Relaxed surfaces of Os3Si3YNa (P4/nmm)

Miller indices refer to the conventional cell with roughly a = 4.2 Å, c = 16.2 Å. A slab's termination, or an adsorbate's site, needn't be the most stable one. Unless it was free, the lattice is the bulk crystal's, which may come from another functional.

A (001) slab (2 Na, 6 Os, 6 Si and 2 Y atoms), relaxed in r2SCAN:
16
Lattice="4.1946 0 0 0 4.1946 0 0 0 29.4049" pbc="T T F"
Na 1.049 1.049 7.709
Si 3.146 3.146 8.874
Os 3.146 1.049 9.956
Os 1.049 3.146 9.956
Si 1.049 1.049 11.088
Y 3.146 3.146 12.265
Si 1.049 1.049 13.569
Os 3.146 1.049 14.702
Os 1.049 3.146 14.702
Si 3.146 3.146 15.836
Y 1.049 1.049 17.14
Si 3.146 3.146 18.317
Os 3.146 1.049 19.449
Os 1.049 3.146 19.449
Si 1.049 1.049 20.53
Na 3.146 3.146 21.696

A (113) slab (8 Na, 24 Os, 24 Si and 8 Y atoms), relaxed in r2SCAN:
64
Lattice="5.9321 0 0 2.966 18.4005 0 0 0 25.2348" pbc="T T F"
Na 2.966 3.717 7.366
Si 5.932 2.659 7.86
Si 2.966 10.176 8.347
Si 2.966 15.687 8.296
Os 1.681 1.226 8.651
Os 4.251 1.226 8.651
Na 5.932 5.712 8.885
Os 4.633 14.132 8.852
Os 7.231 14.132 8.852
Y 5.932 16.932 8.857
Os 4.589 8.608 8.962
Os 7.275 8.608 8.962
Y 5.932 11.264 8.959
Si 2.966 17.989 9.259
Si 2.966 12.441 9.363
Si 2.966 6.943 9.538
Si 2.966 1.58 10.608
Si 5.932 14.41 10.797
Na 5.932 2.574 10.928
Si 5.932 8.841 10.887
Os 4.427 18.214 11.173
Os 7.437 18.214 11.173
Os 4.413 12.657 11.302
Os 7.451 12.657 11.302
Os 1.493 7.089 11.417
Os 4.439 7.089 11.417
Y 2.966 9.822 11.395
Y 2.966 15.544 11.353
Na 2.966 4.404 11.552
Si 5.932 16.561 11.976
Si 5.932 10.984 12.064
Si 5.932 5.427 12.211
Si 5.932 0.065 13.024
Si 2.966 12.908 13.17
Si 2.966 7.331 13.259
Na 2.966 1.088 13.683
Y 5.932 14.07 13.84
Os 4.459 16.803 13.818
Os 7.405 16.803 13.818
Y 5.932 8.348 13.882
Os 4.485 11.235 13.933
Os 7.379 11.235 13.933
Os 1.461 5.678 14.062
Os 4.471 5.678 14.062
Na 5.932 2.918 14.307
Si 2.966 15.051 14.348
Si 2.966 9.482 14.438
Si 2.966 3.912 14.627
Si 5.932 16.949 15.697
Si 5.932 11.451 15.872
Si 5.932 5.904 15.976
Y 2.966 12.628 16.276
Os 4.309 15.284 16.273
Os 7.555 15.284 16.273
Na 2.966 18.18 16.35
Y 2.966 6.96 16.378
Os 1.667 9.761 16.383
Os 4.265 9.761 16.383
Os 1.681 4.265 16.584
Os 4.251 4.265 16.584
Si 5.932 8.205 16.939
Si 5.932 13.716 16.888
Si 5.932 2.833 17.375
Na 2.966 1.775 17.869

A (211) slab (12 Na, 36 Os, 36 Si and 12 Y atoms), relaxed in r2SCAN:
96
Lattice="9.3794 0 0 -3.7518 16.2148 0 0 0 26.3145" pbc="T T F"
Na -1.629 7.317 7.892
Si -1.601 10.681 7.96
Os 3.564 11.96 7.987
Y 4.98 2.667 8.086
Os 0.711 0.507 8.292
Na 1.382 9.706 8.443
Si 1.169 15.474 8.389
Os 3.559 5.178 8.529
Si 1.419 13.047 8.489
Si 7.794 4.023 8.661
Os 5.949 11.865 8.707
Si 8.019 1.601 8.786
Os 3.133 0.573 9.04
Si 1.47 6.185 9.045
Y 4.222 14.305 9.341
Os 5.975 5.244 9.362
Os -0.454 11.988 9.513
Y 1.426 3.029 9.604
Si 4.202 10.711 9.839
Os 6.13 0.605 9.874
Na 4.199 7.731 9.871
Os -0.466 5.435 10.134
Si -2.36 15.601 10.181
Si -2.328 13.199 10.324
Os 2.347 12.086 10.467
Si 4.191 4.237 10.552
Os 8.903 0.716 10.819
Si 4.218 1.814 10.756
Na 7.054 9.776 10.769
Si 7.028 6.66 10.978
Os 2.317 5.526 11.156
Y 0.48 14.474 11.238
Si 0.463 11.104 11.513
Os 5.176 12.187 11.45
Y 7.016 3.238 11.559
Os 2.35 0.804 11.812
Na 0.479 7.944 11.771
Si 3.288 15.896 11.907
Os 5.168 5.679 12.114
Si 0.431 4.562 12.204
Si 3.278 13.399 12.22
Os -1.401 12.311 12.35
Si 0.457 2.091 12.524
Na 3.264 9.988 12.63
Os 5.159 0.898 12.7
Si 3.262 6.852 12.88
Os 7.961 5.792 13.01
Y -3.279 14.684 12.974
Y 3.279 3.484 13.341
Os 1.418 12.376 13.304
Si 6.118 11.316 13.434
Os 7.972 1.055 13.614
Na 6.115 8.18 13.685
Si -0.457 16.077 13.791
Os 1.401 5.857 13.965
Si 6.101 4.769 14.095
Si -0.431 13.606 14.111
Os 4.212 12.489 14.2
Si 6.092 2.272 14.407
Os 1.402 1.149 14.503
Na -0.479 10.224 14.543
Si -0.463 7.064 14.801
Y 2.364 14.93 14.755
Os 4.204 5.981 14.864
Y -0.48 3.694 15.077
Os -2.317 12.642 15.158
Si 2.352 11.508 15.336
Os 4.228 1.237 15.496
Na 2.326 8.392 15.546
Si 8.913 0.139 15.558
Os 7.032 6.082 15.848
Si 5.188 13.931 15.763
Si 2.328 4.969 15.99
Si 2.36 2.567 16.133
Os 0.466 12.733 16.18
Os 7.001 1.348 16.441
Na 5.18 10.437 16.443
Si 5.177 7.457 16.475
Y -1.426 15.139 16.711
Os 0.454 6.18 16.801
Y 5.157 3.863 16.973
Os 3.405 12.924 16.953
Os 0.619 1.38 17.275
Si -1.47 11.983 17.269
Si 5.112 0.352 17.528
Os 3.431 6.303 17.608
Si 1.586 14.145 17.654
Si 7.961 5.121 17.826
Os 5.821 12.99 17.786
Si 8.21 2.694 17.926
Na -1.382 8.462 17.871
Os 3.04 1.446 18.022
Y 4.399 15.501 18.228
Os 5.816 6.208 18.327
Si 1.601 7.487 18.354
Na 1.629 10.851 18.423

A (101) slab (6 Na, 18 Os, 18 Si and 6 Y atoms), relaxed in r2SCAN:
48
Lattice="4.1946 0 0 0 16.6432 0 0 0 28.3886" pbc="T T F"
Si 1.049 10.361 7.416
Os 3.146 11.176 7.893
Y 1.049 13.324 8.599
Na 3.146 8.348 8.887
Os 3.146 15.464 9.289
Si 1.049 16.526 9.468
Os 1.049 10.432 9.803
Si 1.049 2.258 10.196
Si 3.146 11.485 10.221
Os 3.146 3.247 10.636
Na 1.049 5.469 10.787
Si 3.146 13.817 10.947
Os 1.049 14.925 11.26
Si 1.049 8.662 11.416
Os 3.146 9.698 11.761
Y 3.146 0.601 11.92
Y 1.049 11.949 12.496
Os 1.049 2.775 12.558
Si 3.146 3.837 12.86
Na 3.146 6.911 13.205
Os 3.146 14.346 13.228
Si 1.049 15.435 13.587
Os 1.049 9.111 13.771
Si 3.146 10.193 14.092
Si 1.049 1.165 14.296
Os 3.146 2.247 14.618
Si 3.146 12.565 14.801
Na 1.049 4.447 15.183
Os 1.049 13.655 15.16
Si 1.049 7.52 15.529
Os 3.146 8.583 15.831
Y 3.146 16.051 15.892
Y 1.049 10.756 16.469
Os 1.049 1.659 16.627
Si 3.146 2.695 16.973
Os 3.146 13.075 17.129
Si 1.049 14.184 17.442
Na 3.146 5.888 17.601
Os 1.049 8.11 17.753
Si 3.146 9.099 18.193
Si 1.049 16.516 18.168
Os 3.146 0.925 18.586
Si 3.146 11.475 18.921
Os 1.049 12.537 19.099
Na 1.049 3.009 19.501
Y 3.146 14.677 19.789
Os 1.049 0.181 20.496
Si 3.146 0.996 20.972

A (101) slab (10 Na, 30 Os, 30 Si and 10 Y atoms), relaxed in r2SCAN:
80
Lattice="4.1946 0 0 0 16.6432 0 0 0 36.507" pbc="T T F"
Si 1.049 10.299 7.525
Os 3.146 11.105 7.994
Y 1.049 13.263 8.645
Na 3.146 8.309 9.037
Os 3.146 15.389 9.29
Si 1.049 16.452 9.435
Os 1.049 10.403 9.913
Si 1.049 2.205 10.067
Si 3.146 11.464 10.318
Os 3.146 3.211 10.478
Na 1.049 5.463 10.79
Si 3.146 13.793 11.001
Os 1.049 14.897 11.276
Si 1.049 8.669 11.554
Y 3.146 0.579 11.84
Os 3.146 9.715 11.896
Os 1.049 2.769 12.409
Y 1.049 11.986 12.594
Si 3.146 3.851 12.687
Na 3.146 6.944 13.3
Os 3.146 14.36 13.278
Si 1.049 15.451 13.589
Os 1.049 9.173 13.901
Si 1.049 1.189 14.185
Si 3.146 10.259 14.221
Os 3.146 2.281 14.464
Si 3.146 12.655 14.935
Na 1.049 4.482 14.995
Os 1.049 13.759 15.259
Si 1.049 7.581 15.656
Os 3.146 8.624 15.946
Y 3.146 16.154 15.907
Os 1.049 1.721 16.502
Y 1.049 10.841 16.57
Si 3.146 2.765 16.778
Os 3.146 13.219 17.25
Na 3.146 5.852 17.411
Si 1.049 14.328 17.565
Os 1.049 8.078 17.975
Si 1.049 0.082 18.234
Si 3.146 9.161 18.273
Os 3.146 1.165 18.532
Si 3.146 11.558 18.942
Na 1.049 3.391 19.096
Os 1.049 12.668 19.257
Si 1.049 6.478 19.729
Y 3.146 15.045 19.937
Os 3.146 7.522 20.005
Os 1.049 0.619 20.561
Y 1.049 9.733 20.6
Si 3.146 1.662 20.851
Os 3.146 12.127 21.248
Na 3.146 4.762 21.512
Si 1.049 13.232 21.572
Os 1.049 6.962 22.043
Si 3.146 8.054 22.322
Si 1.049 15.627 22.286
Os 3.146 0.07 22.606
Si 3.146 10.436 22.918
Na 1.049 2.299 23.207
Os 1.049 11.526 23.229
Si 1.049 5.392 23.82
Y 3.146 13.901 23.912
Os 3.146 6.474 24.098
Os 1.049 16.171 24.611
Y 1.049 8.664 24.667
Si 3.146 0.574 24.953
Os 3.146 10.989 25.231
Si 1.049 12.093 25.506
Na 3.146 3.78 25.717
Os 1.049 6.032 26.029
Si 1.049 14.423 26.189
Si 3.146 7.038 26.44
Os 3.146 15.483 26.594
Si 3.146 9.434 27.072
Os 1.049 10.497 27.217
Na 1.049 0.934 27.47
Y 3.146 12.623 27.862
Os 1.049 14.781 28.513
Si 3.146 15.587 28.982

A (215) slab (14 Na, 42 Os, 42 Si and 14 Y atoms), relaxed in r2SCAN:
112
Lattice="9.3794 0 0 0 18.638 0 0 0 25.9284" pbc="T T F"
Na 9.108 13.351 7.629
Os 5.418 8.034 7.826
Os 6.446 2.721 7.894
Si 3.332 9.084 7.899
Os 7.41 15.989 7.896
Si 4.274 3.653 8.015
Na 6.029 10.9 7.984
Si 5.245 16.992 8.037
Y 6.957 5.52 8.295
Si 2.257 14.862 8.348
Y 7.971 0.051 8.39
Si 0.337 7.103 8.363
Si 1.305 1.634 8.489
Os 7.86 8.455 8.569
Os 0.389 16.189 8.628
Os 8.834 3.007 8.674
Os 1.392 8.977 9.186
Os 2.365 3.492 9.333
Os 3.315 16.7 9.324
Si 8.886 10.451 9.394
Na 5.157 14.234 9.449
Si 0.496 4.982 9.502
Na 2.37 11.914 9.517
Y 3.33 6.527 9.647
Si 1.423 18.117 9.558
Y 4.246 0.943 9.87
Si 6.087 8.003 10.045
Si 7.053 2.52 10.136
Os 4.209 9.44 10.075
Si 8 15.633 10.119
Os 5.152 3.949 10.196
Os 6.111 17.122 10.211
Os 7.044 9.991 10.869
Os 8.028 4.483 11.009
Os 8.949 17.626 11.038
Si 5.155 11.391 11.076
Si 6.111 5.882 11.23
Si 7.052 0.381 11.327
Y 8.894 7.535 11.35
Na 7.968 12.9 11.309
Na 1.434 15.133 11.333
Si 2.301 9.025 11.411
Y 0.474 1.884 11.542
Si 4.21 16.673 11.534
Si 3.25 3.487 11.559
Os 0.445 10.483 11.608
Os 1.397 4.957 11.733
Os 2.343 18.099 11.792
Os 3.265 10.955 12.427
Os 4.194 5.441 12.539
Os 5.151 18.555 12.647
Si 2.309 6.903 12.73
Si 1.38 12.345 12.721
Si 3.271 1.359 12.88
Y 5.146 8.49 12.888
Na 4.242 13.867 12.919
Y 6.11 2.838 13.041
Si 7.984 9.969 13.049
Na 7.013 16.099 13.009
Si 8.946 4.425 13.199
Si 0.496 17.621 13.208
Os 6.104 11.411 13.282
Os 7.061 5.888 13.39
Os 7.991 0.373 13.502
Os 8.912 11.868 14.137
Os 0.479 6.372 14.196
Os 1.431 0.846 14.32
Si 8.006 7.841 14.369
Y 1.402 9.444 14.386
Si 7.045 13.293 14.395
Si 8.954 2.303 14.517
Y 2.361 3.793 14.579
Si 4.203 10.947 14.601
Na 0.442 14.833 14.596
Na 3.287 17.067 14.62
Si 5.144 5.446 14.699
Os 3.228 6.845 14.92
Os 2.306 12.34 14.89
Si 6.101 18.575 14.852
Os 4.212 1.337 15.06
Os 6.103 7.379 15.732
Os 5.144 12.845 15.718
Si 4.202 8.809 15.793
Si 3.255 14.333 15.81
Os 7.047 1.889 15.853
Si 5.168 3.325 15.884
Y 7.009 10.386 16.059
Y 7.925 4.801 16.282
Si 1.38 6.346 16.426
Si 0.453 11.849 16.37
Na 8.886 18.052 16.412
Si 2.37 0.878 16.535
Na 6.098 15.732 16.48
Os 8.891 7.837 16.595
Os 7.941 13.266 16.604
Os 0.484 2.351 16.742
Os 2.422 8.321 17.254
Os 1.487 13.777 17.301
Os 3.395 2.873 17.36
Si 0.571 9.694 17.439
Y 3.285 11.278 17.539
Si 1.539 4.225 17.565
Y 4.298 5.808 17.633
Si 8.998 15.104 17.581
Na 5.227 0.428 17.944
Si 6.981 7.675 17.913
Si 6.01 12.975 17.891
Si 7.923 2.244 18.03
Os 4.809 8.607 18.034
Os 3.846 13.977 18.032
Os 5.838 3.295 18.102
Na 2.147 16.616 18.299

A (213) slab (12 Na, 36 Os, 36 Si and 12 Y atoms), relaxed in r2SCAN:
96
Lattice="9.3794 0 0 -1.8759 17.0608 0 0 0 26.0642" pbc="T T F"
Na 1.419 10.319 7.573
Si 7.098 16.527 7.901
Os -0.135 12.942 8.254
Os 7.098 0.757 8.362
Y 5.069 3.236 8.511
Os 3.581 5.835 8.508
Si 4.064 11.753 8.457
Si 7.108 14.163 8.545
Si 7.878 4.805 8.84
Si 1.527 6.996 8.796
Os 2.205 13.026 8.973
Os 0.66 1.098 9.206
Na 4.255 8.687 9.194
Na 7.027 10.906 9.212
Y 0.455 15.546 9.156
Os 6.008 6.07 9.297
Si 5.089 0.121 9.432
Si 8.066 2.492 9.517
Os 5.155 13.379 9.713
Os 3.108 1.4 9.92
Y 1.465 4.056 9.968
Os -0.425 6.491 10.008
Si 3.273 14.78 10.195
Si 0.447 12.143 10.361
Si 7.05 7.849 10.527
Si 4.225 5.358 10.68
Os -1.418 13.617 10.682
Y 6.079 16.171 10.796
Os 6.137 1.728 10.861
Os 2.36 6.773 10.994
Na 0.487 9.242 11.073
Si 1.349 0.564 11.357
Si 4.212 3.037 11.354
Na 3.295 11.472 11.438
Os 1.414 13.983 11.564
Os 8.893 2.022 11.696
Y 7.051 4.655 11.809
Os 5.185 7.15 11.852
Si 6.046 12.944 11.872
Si -0.495 15.286 12.1
Si 0.463 6.071 12.22
Si 3.281 8.455 12.377
Os 4.187 14.313 12.388
Y 2.36 16.784 12.475
Os 2.337 2.321 12.586
Os 7.994 7.458 12.71
Na 6.148 9.935 12.78
Si 7.052 1.228 13.011
Si 0.451 3.722 13.053
Na -0.52 12.076 13.284
Os 7.013 14.553 13.354
Os 5.166 2.629 13.478
Y 3.267 5.227 13.589
Os 1.441 7.698 13.676
Si 2.347 13.556 13.687
Si 5.164 15.94 13.845
Si 6.123 6.725 13.964
Si -0.418 9.067 14.192
Os 0.443 14.861 14.212
Y 0.452 0.296 14.255
Os 7.99 2.928 14.368
Os 4.213 8.028 14.5
Na 2.333 10.539 14.626
Si 3.292 1.913 14.71
Si 6.155 4.386 14.707
Na 5.14 12.769 14.991
Os 3.268 15.238 15.07
Os 1.367 3.222 15.203
Y -0.452 5.84 15.269
Os 7.045 8.394 15.382
Si 1.403 16.653 15.384
Si -1.423 14.162 15.538
Si 5.18 9.868 15.703
Si 2.354 7.231 15.87
Y 6.039 0.894 16.097
Os 4.396 3.55 16.145
Os 6.053 15.52 16.056
Os 0.473 8.632 16.351
Si 8.817 2.458 16.547
Si 2.414 4.829 16.632
Os -0.38 15.941 16.768
Os 6.843 3.852 16.858
Y 5.172 6.465 16.908
Na 7.98 11.105 16.852
Na 1.372 13.324 16.87
Os 3.422 8.985 17.091
Si 9.005 0.145 17.224
Si 4.1 15.015 17.268
Si 7.899 7.848 17.519
Y 2.435 1.714 17.553
Si 1.564 10.258 17.607
Os 2.047 16.176 17.556
Os 0.406 4.194 17.702
Os 5.763 9.069 17.81
Si 7.909 5.485 18.163
Na 4.209 11.692 18.492

A (214) slab (14 Na, 42 Os, 42 Si and 14 Y atoms), relaxed in r2SCAN:
112
Lattice="9.3794 0 0 3.7518 17.7681 0 0 0 27.0971" pbc="T T F"
Os 3.584 5.958 7.826
Si 12.752 17.388 7.923
Si 1.494 7.022 7.973
Y 5.077 3.388 8.133
Na 7.213 11.279 8.123
Na 4.187 8.813 8.23
Os 7.103 0.926 8.258
Si 7.876 4.988 8.292
Os 6.01 6.297 8.607
Os 5.511 13.853 8.65
Si 3.385 15.115 8.818
Si 9.727 12.757 8.946
Os 0.675 1.372 9.072
Si 8.066 2.774 9.225
Os 8.928 6.802 9.25
Y 6.094 16.548 9.298
Si 5.092 0.423 9.406
Os 7.85 14.049 9.357
Y 1.465 4.37 9.52
Si 7.032 8.231 9.595
Os 3.115 1.752 9.768
Na 9.879 9.702 9.859
Na 3.25 12.039 9.94
Si 4.224 5.758 10.041
Os 10.798 14.487 10.062
Os 2.351 7.195 10.18
Si 8.904 15.911 10.42
Os 6.129 2.18 10.635
Si 6.092 13.317 10.83
Y 11.721 17.356 10.84
Si 4.209 3.534 11.011
Os 5.183 7.674 11.018
Os 4.228 14.811 11.005
Si 1.363 1.074 11.282
Y 7.022 5.161 11.28
Os 8.901 2.558 11.441
Si 3.291 9.053 11.356
Si 9.828 6.647 11.483
Na 6.107 10.508 11.723
Os 7.963 8.063 11.814
Na 8.938 12.747 11.938
Os 7.057 15.251 11.867
Os 2.348 2.943 12.331
Si 11.686 14.263 12.253
Si 5.156 16.605 12.265
Y 4.239 0.352 12.536
Si 9.849 4.419 12.583
Os 9.823 15.67 12.644
Os 10.784 8.474 12.667
Si 7.045 1.927 12.818
Y 3.302 6.014 12.881
Si 8.895 9.832 13.074
Os 5.153 3.337 13.161
Si 6.108 7.454 13.193
Na 11.765 11.343 13.38
Os 12.641 16.018 13.546
Os 4.242 8.88 13.551
Na 5.118 13.555 13.717
Os 7.979 3.793 13.936
Si 10.775 17.443 13.905
Si 7.988 15.066 14.023
Y 0.45 1.116 14.216
Si 6.086 5.203 14.279
Os 6.099 16.423 14.43
Si 3.282 2.711 14.514
Os 7.06 9.228 14.453
Y 8.893 6.778 14.561
Os 1.403 4.187 14.766
Si 2.348 8.293 14.832
Si 5.196 10.634 14.844
Os 9.826 9.647 15.23
Na 7.945 12.151 15.159
Os 8.92 16.835 15.283
Na 10.775 14.39 15.374
Si 3.303 0.483 15.615
Os 4.23 4.572 15.657
Si 4.213 15.845 15.741
Y 6.109 1.969 15.817
Si 2.389 6.056 15.815
Si 8.922 3.596 16.086
Os 3.276 10.087 16.093
Os 11.7 17.224 16.08
Y 5.162 7.542 16.257
Si 10.791 11.581 16.267
Os 7.002 4.95 16.462
Si 7.979 8.987 16.677
Os 5.152 17.703 16.917
Os 6.085 10.411 17.035
Si 8.907 1.372 17.056
Na 4.254 12.859 17.157
Na 7.004 15.196 17.238
Os 10.016 5.378 17.329
Si 9.851 16.667 17.502
Y 2.287 2.759 17.577
Si 8.039 6.706 17.691
Os 9.033 10.849 17.74
Os 4.203 0.328 17.847
Y 10.789 8.35 17.799
Si 5.065 4.356 17.872
Os 3.077 5.758 18.025
Si 7.156 12.141 18.152
Si 4.119 9.783 18.279
Os 11.372 11.044 18.447
Os 7.121 0.833 18.491
Si 5.256 2.142 18.806
Os 6.028 6.204 18.839
Na 12.696 16.085 18.867
Y 8.054 3.742 18.964
Na 9.67 13.619 18.974
Si 2.257 0.108 19.124
Si 4.131 7.51 19.174
Os 9.547 1.171 19.271

A (212) slab (12 Na, 36 Os, 36 Si and 12 Y atoms), relaxed in r2SCAN:
96
Lattice="9.3794 0 0 1.8759 16.5372 0 0 0 26.0694" pbc="T T F"
Na 7.037 10.557 7.445
Os 9.111 5.939 8.013
Y 9.718 15.094 8.072
Os 6.376 1.239 8.241
Si 3.982 4.807 8.265
Si 7.115 7.134 8.361
Si 1.248 0.027 8.469
Os 5.461 13.023 8.481
Si 4.266 2.404 8.647
Si 9.674 11.821 8.572
Os 2.18 6.155 8.759
Na 9.858 8.706 8.904
Si 3.352 14.17 8.893
Os 8.778 1.308 9.031
Os 7.844 13.11 9.15
Na 3.284 10.895 9.187
Y 7.034 3.94 9.293
Os 5.189 6.385 9.493
Y 6.067 15.578 9.6
Os 2.362 1.547 9.811
Os 10.806 13.284 10.026
Si 9.855 5.191 10.055
Si 3.281 7.698 10.147
Si 7.016 0.396 10.302
Si 0.482 2.857 10.492
Os 7.999 6.614 10.501
Si 6.046 12.087 10.479
Os 5.146 1.784 10.769
Na 6.101 9.065 10.787
Si 8.887 14.533 10.794
Os 4.177 13.467 10.999
Y 3.269 4.382 11.178
Os 1.434 6.844 11.443
Na 8.89 11.256 11.507
Y 2.34 15.95 11.461
Si 6.084 5.789 11.64
Os 7.985 2.002 11.718
Si 3.256 0.903 11.927
Os 7.005 13.69 11.94
Si 8.931 8.152 12.048
Si 2.328 12.648 12.174
Si 6.097 3.364 12.277
Os 4.223 7.106 12.274
Os 1.403 2.22 12.599
Na 2.392 9.559 12.614
Si 5.12 15.008 12.555
Y 8.919 4.848 12.891
Os 9.838 13.902 12.853
Os 7.045 7.317 13.217
Y 7.964 16.37 13.179
Os 4.225 2.461 13.471
Si 2.384 6.211 13.514
Na 5.112 11.66 13.455
Si 8.91 1.318 13.793
Os 3.28 14.113 13.795
Si 5.176 8.571 13.895
Si 7.952 13.067 14.022
Si 2.372 3.779 14.142
Os 9.878 7.528 14.129
Os 7.022 2.679 14.352
Si 10.799 15.429 14.43
Y 5.164 5.268 14.609
Na 7.993 9.963 14.563
Os 6.07 14.375 14.627
Y 2.359 0.299 14.891
Os 3.327 7.752 15.07
Os 0.482 2.897 15.301
Si 7.996 6.685 15.276
Na 1.402 12.154 15.282
Si 5.146 1.824 15.577
Si 1.457 9.132 15.591
Os 8.884 14.604 15.569
Si 7.991 4.285 15.767
Si 4.223 13.52 15.923
Os 6.077 7.934 16.043
Si 7.028 16.027 16.015
Os 3.266 3.134 16.258
Y 1.436 5.64 16.47
Os 2.314 14.833 16.576
Y 7.973 0.742 16.777
Os 9.038 8.108 16.92
Na 4.219 10.324 16.882
Os 6.229 3.373 17.038
Si 4.152 7.048 17.177
Na 7.025 12.513 17.165
Os 5.323 15.063 17.31
Si 1.361 2.277 17.422
Si 7.209 9.398 17.497
Si 4.38 4.655 17.6
Os 2.043 8.195 17.588
Si 9.768 14.085 17.709
Os 8.631 3.442 17.828
Si 3.521 16.412 17.804
Y 7.165 6.124 17.997
Os 7.772 15.279 18.057
Na 9.846 10.662 18.624

A (100) slab (6 Na, 18 Os, 18 Si and 6 Y atoms), relaxed in r2SCAN:
48
Lattice="4.1946 0 0 0 16.106 0 0 0 25.7865" pbc="T T F"
Na 3.146 6.928 7.275
Si 3.146 1.009 7.633
Si 3.146 3.519 7.613
Si 3.146 10.439 7.584
Os 1.049 4.593 7.745
Os 1.049 11.446 7.723
Y 3.146 13.709 7.78
Os 1.049 16.044 7.77
Na 1.049 9.057 9.616
Y 1.049 2.428 9.732
Os 3.146 4.723 9.703
Si 1.049 5.841 9.68
Os 3.146 11.369 9.778
Si 1.049 12.495 9.829
Si 1.049 14.948 9.831
Os 3.146 16.097 9.804
Si 3.146 3.653 11.822
Os 1.049 4.781 11.81
Na 3.146 7.075 11.79
Os 1.049 0.023 11.862
Si 3.146 1.176 11.869
Si 3.146 10.227 11.869
Os 1.049 11.306 11.871
Y 3.146 13.637 11.89
Y 1.049 2.469 13.897
Os 3.146 4.8 13.915
Si 1.049 5.879 13.918
Si 1.049 14.93 13.917
Os 3.146 16.082 13.924
Na 1.049 9.031 13.996
Os 3.146 11.325 13.977
Si 1.049 12.453 13.964
Os 1.049 0.009 15.982
Si 3.146 1.158 15.956
Si 3.146 3.611 15.958
Os 1.049 4.737 16.009
Si 3.146 10.265 16.106
Os 1.049 11.383 16.083
Y 3.146 13.678 16.055
Na 3.146 7.048 16.171
Os 3.146 0.061 18.017
Y 1.049 2.397 18.007
Os 3.146 11.513 18.042
Os 3.146 4.66 18.063
Si 1.049 5.667 18.202
Si 1.049 12.587 18.173
Si 1.049 15.097 18.153
Na 1.049 9.178 18.511
